Relaxed structures: Fm-3m ZrO2(111) on Pmn21 Cu2MgSiS4(010)

4 cells of ZrO2(111) on 1 of Cu2MgSiS4(010), with [1-21] along [001]; the film is strained by +4.5% and −1.1% in the plane and −1.4% along its normal. The learned potential PET-MAD placed the film on the substrate, for up to three pairs of terminations. DFT then relaxed up to 6 Å on each side of the interface, with the rest of the substrate held and the rest of the film rigid, and the same atoms of each slab alone.

The interface (12 Cu, 6 Mg, 56 O, 24 S, 6 Si and 28 Zr atoms), relaxed in r2SCAN+rVV10:
132
Lattice="6.1539 0 0 0 7.5068 0 0 0 51.2" pbc="T T F"
S 0.742 1.722 6.752
S 0.742 5.784 6.754
Cu 2.822 1.859 7.47
Cu 2.821 5.642 7.475
S 4.043 7.505 7.66
Si 0.052 0 7.788
Mg 0.133 3.753 7.984
S 3.796 3.752 8.136
S 0.677 0.004 9.864
Mg 3.14 0.002 9.963
Si 3.122 3.755 10.175
S 0.988 3.755 10.278
Cu 0.01 1.832 11.043
Cu 0.008 5.68 11.04
S 3.891 2.024 11.169
S 3.89 5.487 11.168
S 0.801 1.72 13.213
S 0.801 5.787 13.213
Cu 3.069 1.895 13.316
Cu 3.069 5.612 13.316
S 4.064 0 14.13
Si 0.047 0 14.237
Mg 0.06 3.753 14.381
S 3.762 3.753 14.476
S 0.685 0 16.277
Mg 3.137 0 16.372
Si 3.124 3.753 16.516
S 0.987 3.753 16.622
Cu 6.146 1.858 17.437
Cu 6.146 5.648 17.437
S 3.878 2.034 17.539
S 3.878 5.473 17.539
S 0.812 1.677 19.613
S 0.789 5.77 19.587
Cu 3.093 1.831 19.706
Cu 3.061 5.743 19.675
Si 6.153 7.471 20.612
S 4.027 0.011 20.708
S 3.803 3.809 20.681
Mg 0.107 3.72 20.766
S 0.806 7.368 22.615
Si 3.331 3.803 22.734
S 1.216 3.705 23.001
Mg 3.106 0.134 23.225
Cu 0.37 1.76 23.623
S 4.312 2.165 23.589
S 4.087 5.495 23.749
Cu 0.186 5.562 23.743
O 2.74 0.306 25.221
O 0.124 1.665 25.699
O 0.263 5.341 25.816
O 2.982 3.558 25.873
Zr 4.029 1.625 26.31
Zr 1.05 3.404 26.366
Zr 1.083 7.311 26.404
Zr 4.259 5.231 26.461
O 4.976 7.262 26.887
O 5.125 3.485 27.111
O 2.435 5.842 27.147
O 2.128 1.555 27.27
O 1.181 3.67 28.412
O 0.935 7.211 28.506
O 4.316 1.627 28.567
O 4.359 5.403 28.647
Zr 2.155 5.493 29.233
Zr 5.189 7.311 29.218
Zr 2.243 1.742 29.318
Zr 5.314 3.55 29.296
O 3.108 7.327 29.937
O 0.217 1.743 29.98
O 3.202 3.529 29.95
O 0.209 5.352 30.049
O 2.275 1.676 31.447
O 5.352 3.553 31.447
O 2.275 5.429 31.447
O 5.352 7.306 31.447
Zr 0.211 1.677 32.16
Zr 3.288 3.554 32.16
Zr 0.211 5.43 32.16
Zr 3.288 7.307 32.16
O 4.303 1.676 32.873
O 1.226 3.552 32.873
O 4.303 5.429 32.873
O 1.226 7.306 32.873
O 0.224 1.676 34.338
O 3.301 3.553 34.338
O 0.224 5.429 34.338
O 3.301 7.306 34.338
Zr 4.314 1.677 35.051
Zr 1.237 3.554 35.051
Zr 4.314 5.43 35.051
Zr 1.237 7.307 35.051
O 2.252 1.676 35.764
O 5.329 3.552 35.764
O 2.252 5.429 35.764
O 5.329 7.306 35.764
O 4.326 1.676 37.229
O 1.249 3.553 37.229
O 4.326 5.429 37.229
O 1.249 7.306 37.229
Zr 2.263 1.677 37.943
Zr 5.34 3.554 37.943
Zr 2.263 5.43 37.943
Zr 5.34 7.307 37.943
O 0.2 1.676 38.656
O 3.277 3.552 38.656
O 0.2 5.429 38.656
O 3.277 7.306 38.656
O 2.321 1.674 40.124
O 5.398 3.551 40.124
O 2.321 5.428 40.124
O 5.398 7.304 40.124
Zr 0.271 1.677 40.833
Zr 3.348 3.554 40.833
Zr 0.271 5.431 40.833
Zr 3.348 7.307 40.833
O 4.364 1.674 41.557
O 1.287 3.551 41.557
O 4.364 5.428 41.557
O 1.287 7.304 41.557
O 0.361 1.674 42.958
O 3.438 3.551 42.958
O 0.361 5.428 42.958
O 3.438 7.304 42.958
Zr 4.365 1.665 43.674
Zr 1.288 3.542 43.674
Zr 4.365 5.419 43.674
Zr 1.288 7.295 43.674
O 2.432 1.679 44.453
O 5.509 3.555 44.453
O 2.432 5.432 44.453
O 5.509 7.309 44.453

The strained slab of Fm-3m ZrO2(111) alone (56 O and 28 Zr atoms), relaxed in r2SCAN+rVV10:
84
Lattice="6.1539 0 0 0 7.5068 0 0 0 33.6" pbc="T T F"
O 5.962 2.035 7.314
O 2.887 3.186 7.316
O 0.149 5.4 7.545
O 3.226 7.326 7.545
Zr 4.132 1.805 8.151
Zr 1.055 3.413 8.152
Zr 4.384 5.662 8.375
Zr 1.308 7.063 8.375
O 2.312 5.354 8.942
O 5.389 7.372 8.941
O 1.883 1.551 9.019
O 4.963 3.668 9.02
O 4.207 1.627 10.309
O 1.133 3.592 10.31
O 4.305 5.582 10.469
O 1.227 7.145 10.469
Zr 2.22 1.633 11.096
Zr 5.299 3.59 11.098
Zr 2.183 5.343 11.13
Zr 5.258 7.387 11.129
O 0.141 1.696 11.783
O 3.22 3.525 11.784
O 0.166 5.357 11.87
O 3.243 7.369 11.87
O 2.275 1.672 13.295
O 5.352 3.549 13.295
O 2.275 5.426 13.295
O 5.352 7.302 13.295
Zr 0.211 1.673 14.008
Zr 3.289 3.55 14.008
Zr 0.211 5.427 14.008
Zr 3.289 7.303 14.008
O 4.303 1.672 14.721
O 1.226 3.549 14.721
O 4.303 5.425 14.721
O 1.226 7.302 14.721
O 0.224 1.672 16.186
O 3.301 3.549 16.186
O 0.224 5.426 16.186
O 3.301 7.302 16.186
Zr 4.314 1.673 16.899
Zr 1.237 3.55 16.899
Zr 4.314 5.427 16.899
Zr 1.237 7.303 16.899
O 2.252 1.672 17.612
O 5.329 3.549 17.612
O 2.252 5.425 17.612
O 5.329 7.302 17.612
O 4.326 1.672 19.077
O 1.249 3.549 19.077
O 4.326 5.426 19.077
O 1.249 7.302 19.077
Zr 2.263 1.673 19.791
Zr 5.34 3.55 19.791
Zr 2.263 5.427 19.791
Zr 5.34 7.303 19.791
O 0.201 1.672 20.504
O 3.277 3.549 20.504
O 0.201 5.425 20.504
O 3.277 7.302 20.504
O 2.321 1.67 21.972
O 5.398 3.547 21.972
O 2.321 5.424 21.972
O 5.398 7.301 21.972
Zr 0.271 1.673 22.681
Zr 3.348 3.55 22.681
Zr 0.271 5.427 22.681
Zr 3.348 7.303 22.681
O 4.364 1.67 23.405
O 1.287 3.547 23.405
O 4.364 5.424 23.405
O 1.287 7.3 23.405
O 0.361 1.671 24.806
O 3.438 3.547 24.806
O 0.361 5.424 24.806
O 3.438 7.301 24.806
Zr 4.365 1.661 25.522
Zr 1.288 3.538 25.522
Zr 4.365 5.415 25.522
Zr 1.288 7.292 25.522
O 2.432 1.675 26.301
O 5.509 3.551 26.301
O 2.432 5.428 26.301
O 5.509 7.305 26.301
